Relaxed crystal structures

Ba4AgTa3O12 (Im-3m), relaxed in r2SCAN:
{"group": "Im-3m", "cell": {"a": 8.354}, "sites": [["Ba", "8c", 0.25, 0.25, 0.25], ["Ag", "2a", 0, 0, 0], ["Ta", "6b", 0, 0.5, 0.5], ["O", "12d", 0.25, 0, 0.5], ["O", "12e", 0.275, 0, 0]]}

Ba4AgTa3O12 (R-3m), relaxed in r2SCAN:
{"group": "R-3m", "cell": {"a": 5.859, "c": 29.668}, "sites": [["Ba", "6c", 0, 0, 0.373], ["Ba", "6c", 0, 0, 0.1227], ["Ag", "3a", 0, 0, 0], ["Ta", "6c", 0, 0, 0.2484], ["Ta", "3b", 0, 0, 0.5], ["O", "18h", 0.8233, 0.1767, 0.0515], ["O", "18h", 0.497, 0.503, 0.1288]]}

Ba4AgTa3O12 (R-3), relaxed in r2SCAN:
{"group": "R-3", "cell": {"a": 5.866, "c": 29.569}, "sites": [["Ag", "3a", 0, 0, 0], ["Ba", "6c", 0, 0, 0.1226], ["Ba", "6c", 0, 0, 0.3724], ["Ta", "3b", 0, 0, 0.5], ["Ta", "6c", 0, 0, 0.2484], ["O", "18f", 0.0057, 0.4862, 0.1288], ["O", "18f", 0.0225, 0.5482, 0.3846]]}

Ba15Sc16Ir4O45 (C2/m), relaxed in r2SCAN:
{"group": "C2/m", "cell": {"a": 9.965, "b": 28.691, "c": 8.581, "beta": 112.63}, "sites": [["Ba", "2a", 0, 0, 0], ["Ba", "4g", 0, 0.1977, 0], ["Ba", "4g", 0, 0.4004, 0], ["Ba", "4i", 0.4158, 0, 0.2619], ["Ba", "8j", 0.4183, 0.1986, 0.2625], ["Ba", "8j", 0.4273, 0.4002, 0.2601], ["Sc", "4i", 0.7186, 0, 0.1518], ["Sc", "8j", 0.7179, 0.1996, 0.1525], ["Ir", "8j", 0.7223, 0.4004, 0.1615], ["Sc", "4i", 0.1592, 0, 0.477], ["Sc", "8j", 0.1585, 0.2, 0.475], ["Sc", "8j", 0.1589, 0.4003, 0.4746], ["O", "2b", 0, 0.5, 0], ["O", "4g", 0, 0.1003, 0], ["O", "4g", 0, 0.3007, 0], ["O", "4e", 0.25, 0.25, 0], ["O", "8j", 0.2479, 0.0505, -0.0005], ["O", "8j", 0.2488, 0.1487, -0.0003], ["O", "4i", 0.9398, 0, 0.3314], ["O", "8j", 0.9392, 0.1995, 0.3307], ["O", "8j", 0.9357, 0.4005, 0.33], ["O", "8j", 0.1984, 0.0518, 0.3314], ["O", "8j", 0.1984, 0.1475, 0.3309], ["O", "8j", 0.1989, 0.2512, 0.3308], ["O", "8j", 0.1946, 0.3482, 0.3318], ["O", "8j", 0.1971, 0.4518, 0.3306]]}

Ba3Lu3IrO9 (R3), relaxed in r2SCAN:
{"group": "R3", "cell": {"a": 5.886, "c": 24.486}, "sites": [["Ba", "3a", 0, 0, 0], ["Ba", "3a", 0, 0, 0.4078], ["Ba", "3a", 0, 0, 0.5723], ["Lu", "3a", 0, 0, 0.146], ["Lu", "3a", 0, 0, 0.8287], ["Lu", "3a", 0, 0, 0.2719], ["Ir", "3a", 0, 0, 0.7079], ["O", "9b", 0.5007, 0.0077, -0.0094], ["O", "9b", 0.8116, 0.1581, 0.0947], ["O", "9b", 0.6505, 0.7756, 0.8761]]}

Ba15Lu15ScIr4O45 (P1), relaxed in r2SCAN:
{"group": "P1", "cell": {"a": 10.217, "b": 15.605, "c": 10.634, "alpha": 65.22, "beta": 108.68, "gamma": 70.89}, "sites": [["Ba", "1a", 0, 0, 0], ["Ba", "1a", 0.4034, 0.2035, -0.0002], ["Ba", "1a", 0.7959, 0.4065, 0.0002], ["Ba", "1a", 0.2011, 0.6039, 0.0012], ["Ba", "1a", 0.6014, 0.8024, 0.0006], ["Ba", "1a", 0.6523, 0.5141, 0.2251], ["Ba", "1a", 0.0533, 0.7126, 0.2251], ["Ba", "1a", 0.459, 0.9106, 0.2248], ["Ba", "1a", 0.8501, 0.1121, 0.2257], ["Ba", "1a", 0.253, 0.3173, 0.2253], ["Ba", "1a", 0.9152, 0.3171, 0.7157], ["Ba", "1a", 0.3164, 0.5168, 0.7181], ["Ba", "1a", 0.7159, 0.7165, 0.7179], ["Ba", "1a", 0.1159, 0.9158, 0.7181], ["Ba", "1a", 0.5173, 0.1159, 0.7176], ["Lu", "1a", 0.2332, 0.8281, 0.4387], ["Lu", "1a", 0.6344, 0.0269, 0.4388], ["Lu", "1a", 0.0343, 0.2287, 0.438], ["Lu", "1a", 0.4342, 0.4284, 0.4391], ["Lu", "1a", 0.8346, 0.6276, 0.4388], ["Lu", "1a", 0.3282, 0.0069, 0.4906], ["Lu", "1a", 0.7271, 0.2083, 0.4878], ["Lu", "1a", 0.1261, 0.4088, 0.4871], ["Lu", "1a", 0.527, 0.6086, 0.4879], ["Lu", "1a", 0.9271, 0.8083, 0.4868], ["Lu", "1a", 0.4355, 0.677, 0.8165], ["Lu", "1a", 0.8356, 0.8767, 0.8162], ["Lu", "1a", 0.2362, 0.0761, 0.8158], ["Lu", "1a", 0.6345, 0.277, 0.8163], ["Lu", "1a", 0.0358, 0.4779, 0.8165], ["Sc", "1a", 0.1311, 0.1555, 0.1202], ["Ir", "1a", 0.5333, 0.3534, 0.1251], ["Ir", "1a", 0.9327, 0.5541, 0.1245], ["Ir", "1a", 0.3336, 0.7535, 0.1251], ["Ir", "1a", 0.7337, 0.9532, 0.1242], ["O", "1a", 0.1816, 0.1131, 0.9735], ["O", "1a", 0.5783, 0.3155, 0.9722], ["O", "1a", 0.9796, 0.5164, 0.9721], ["O", "1a", 0.3804, 0.7153, 0.9732], ["O", "1a", 0.7814, 0.9152, 0.9728], ["O", "1a", 0.6872, 0.1111, 0.972], ["O", "1a", 0.0923, 0.3112, 0.9734], ["O", "1a", 0.4892, 0.5105, 0.9739], ["O", "1a", 0.8878, 0.7112, 0.9723], ["O", "1a", 0.2884, 0.9104, 0.9722], ["O", "1a", 0.0887, 0.816, 0.9734], ["O", "1a", 0.4888, 0.0161, 0.9715], ["O", "1a", 0.8855, 0.2181, 0.9735], ["O", "1a", 0.2879, 0.4184, 0.9724], ["O", "1a", 0.6882, 0.6163, 0.9732], ["O", "1a", 0.3893, 0.0719, 0.2907], ["O", "1a", 0.7834, 0.2809, 0.2851], ["O", "1a", 0.1817, 0.4833, 0.2845], ["O", "1a", 0.5825, 0.6825, 0.2852], ["O", "1a", 0.9826, 0.8807, 0.2851], ["O", "1a", 0.6991, 0.9885, 0.2849], ["O", "1a", 0.1091, 0.1912, 0.2898], ["O", "1a", 0.4987, 0.389, 0.2857], ["O", "1a", 0.8974, 0.5892, 0.2847], ["O", "1a", 0.2983, 0.7893, 0.2854], ["O", "1a", 0.3764, 0.5971, 0.2857], ["O", "1a", 0.7766, 0.7967, 0.284], ["O", "1a", 0.1673, 0.9987, 0.2908], ["O", "1a", 0.5752, 0.1967, 0.2851], ["O", "1a", 0.9737, 0.3985, 0.2849], ["O", "1a", 0.5987, 0.4366, 0.6286], ["O", "1a", 0.9986, 0.6371, 0.6263], ["O", "1a", 0.4009, 0.8348, 0.6309], ["O", "1a", 0.7981, 0.0368, 0.6308], ["O", "1a", 0.1995, 0.2363, 0.6284], ["O", "1a", 0.5677, 0.9723, 0.631], ["O", "1a", 0.9659, 0.1735, 0.6295], ["O", "1a", 0.3647, 0.3747, 0.6269], ["O", "1a", 0.7671, 0.5729, 0.6285], ["O", "1a", 0.1673, 0.7718, 0.6292], ["O", "1a", 0.2371, 0.0456, 0.6276], ["O", "1a", 0.6405, 0.2471, 0.6283], ["O", "1a", 0.0408, 0.4465, 0.6285], ["O", "1a", 0.4446, 0.6452, 0.6314], ["O", "1a", 0.8426, 0.8464, 0.6289]]}

Ba15Sc16Ir4O45 (P1), relaxed in r2SCAN:
{"group": "P1", "cell": {"a": 9.956, "b": 15.195, "c": 10.332, "alpha": 65.11, "beta": 108.7, "gamma": 70.9}, "sites": [["Ba", "1a", 0, 0, 0], ["Ba", "1a", 0.3976, 0.1926, -0.0002], ["Ba", "1a", 0.8062, 0.3898, 0.0046], ["Ba", "1a", 0.2029, 0.5913, 0.008], ["Ba", "1a", 0.6037, 0.7932, 0.0061], ["Ba", "1a", 0.6817, 0.4879, 0.2667], ["Ba", "1a", 0.0745, 0.6864, 0.2662], ["Ba", "1a", 0.4683, 0.8935, 0.2637], ["Ba", "1a", 0.8809, 0.0889, 0.2636], ["Ba", "1a", 0.2712, 0.289, 0.2656], ["Ba", "1a", 0.3333, 0.4955, 0.741], ["Ba", "1a", 0.729, 0.6984, 0.7402], ["Ba", "1a", 0.1299, 0.9012, 0.7411], ["Ba", "1a", 0.5271, 0.1005, 0.7425], ["Ba", "1a", 0.9289, 0.2934, 0.7464], ["Sc", "1a", 0.2556, 0.8034, 0.479], ["Sc", "1a", 0.6566, 0.0033, 0.479], ["Sc", "1a", 0.0566, 0.2032, 0.4808], ["Sc", "1a", 0.457, 0.4031, 0.4785], ["Sc", "1a", 0.8559, 0.6038, 0.4787], ["Sc", "1a", 0.7483, 0.1835, 0.5276], ["Sc", "1a", 0.1476, 0.3845, 0.5265], ["Sc", "1a", 0.5497, 0.583, 0.5285], ["Sc", "1a", 0.9507, 0.7827, 0.5304], ["Sc", "1a", 0.3503, 0.9833, 0.5297], ["Sc", "1a", 0.5516, 0.3306, 0.1557], ["Sc", "1a", 0.3505, 0.7341, 0.156], ["Sc", "1a", 0.7496, 0.9333, 0.1571], ["Sc", "1a", 0.8548, 0.8543, 0.8516], ["Sc", "1a", 0.0533, 0.454, 0.8509], ["Sc", "1a", 0.4569, 0.6536, 0.8519], ["Ir", "1a", 0.157, 0.1294, 0.1672], ["Ir", "1a", 0.9545, 0.5294, 0.1629], ["Ir", "1a", 0.2509, 0.0578, 0.8426], ["Ir", "1a", 0.6477, 0.2577, 0.8422], ["O", "1a", 0.1941, 0.0906, 0.0037], ["O", "1a", 0.603, 0.2905, 0.0034], ["O", "1a", -0.0012, 0.4949, 0.0023], ["O", "1a", 0.4035, 0.6934, 0.0041], ["O", "1a", 0.8004, 0.8932, 0.0038], ["O", "1a", 0.7022, 0.0951, 0.0043], ["O", "1a", 0.1032, 0.2914, 0.0037], ["O", "1a", 0.506, 0.4916, 0.0049], ["O", "1a", 0.9021, 0.6917, 0.0022], ["O", "1a", 0.3042, 0.8954, 0.0032], ["O", "1a", 0.9004, 0.1967, 0.0049], ["O", "1a", 0.3022, 0.3933, 0.0038], ["O", "1a", 0.7056, 0.5942, 0.0025], ["O", "1a", 0.1027, 0.7937, 0.0044], ["O", "1a", 0.499, -0.0056, 0.0045], ["O", "1a", 0.4033, 0.0628, 0.3334], ["O", "1a", 0.8091, 0.2596, 0.3359], ["O", "1a", 0.205, 0.461, 0.3347], ["O", "1a", 0.6078, 0.6615, 0.3344], ["O", "1a", 0.0052, 0.8643, 0.3337], ["O", "1a", 0.713, 0.9569, 0.3348], ["O", "1a", 0.1202, 0.1578, 0.3349], ["O", "1a", 0.5172, 0.357, 0.3344], ["O", "1a", 0.9186, 0.5561, 0.3343], ["O", "1a", 0.317, 0.7582, 0.3354], ["O", "1a", 0.413, 0.5648, 0.3335], ["O", "1a", 0.8174, 0.7632, 0.3338], ["O", "1a", 0.2157, 0.9659, 0.3363], ["O", "1a", 0.6148, 0.1634, 0.3374], ["O", "1a", 0.0135, 0.3655, 0.3346], ["O", "1a", 0.5978, 0.9263, 0.6715], ["O", "1a", 1.0006, 0.1257, 0.6727], ["O", "1a", 0.4009, 0.324, 0.6733], ["O", "1a", 0.7987, 0.5236, 0.6728], ["O", "1a", 0.2009, 0.7231, 0.6731], ["O", "1a", 0.2873, 0.0311, 0.6738], ["O", "1a", 0.6873, 0.2299, 0.673], ["O", "1a", 0.0908, 0.4293, 0.6728], ["O", "1a", 0.4901, 0.6285, 0.6728], ["O", "1a", 0.8907, 0.8305, 0.6727], ["O", "1a", 0.5892, 0.4212, 0.672], ["O", "1a", 0.9884, 0.6228, 0.6731], ["O", "1a", 0.3901, 0.8235, 0.6729], ["O", "1a", 0.7927, 0.0227, 0.6749], ["O", "1a", 0.1907, 0.2221, 0.6724]]}

Ba15Sc16Ir4O45 (C2/m), relaxed in HSEsol:
{"group": "C2/m", "cell": {"a": 9.85, "b": 28.367, "c": 8.495, "beta": 112.65}, "sites": [["Ba", "2a", 0, 0, 0], ["Ba", "4g", 0, 0.1977, 0], ["Ba", "4g", 0, 0.4004, 0], ["Ba", "4i", 0.4153, 0, 0.2612], ["Ba", "8j", 0.4178, 0.1985, 0.2618], ["Ba", "8j", 0.4273, 0.4002, 0.2592], ["Sc", "4i", 0.7189, 0, 0.1519], ["Sc", "8j", 0.7182, 0.1995, 0.1527], ["Ir", "8j", 0.7218, 0.4004, 0.1612], ["Sc", "4i", 0.1594, 0, 0.477], ["Sc", "8j", 0.1587, 0.1999, 0.4752], ["Sc", "8j", 0.1587, 0.4003, 0.4752], ["O", "2b", 0, 0.5, 0], ["O", "4g", 0, 0.0999, 0], ["O", "4g", 0, 0.3008, 0], ["O", "4e", 0.25, 0.25, 0], ["O", "8j", 0.248, 0.0506, -0.0002], ["O", "8j", 0.2485, 0.1487, -0.0002], ["O", "4i", 0.9396, 0, 0.3314], ["O", "8j", 0.9391, 0.1994, 0.3307], ["O", "8j", 0.9353, 0.4005, 0.3296], ["O", "8j", 0.1984, 0.0518, 0.3308], ["O", "8j", 0.1982, 0.1474, 0.3302], ["O", "8j", 0.1994, 0.2512, 0.3308], ["O", "8j", 0.1944, 0.3481, 0.3321], ["O", "8j", 0.1972, 0.4519, 0.3309]]}
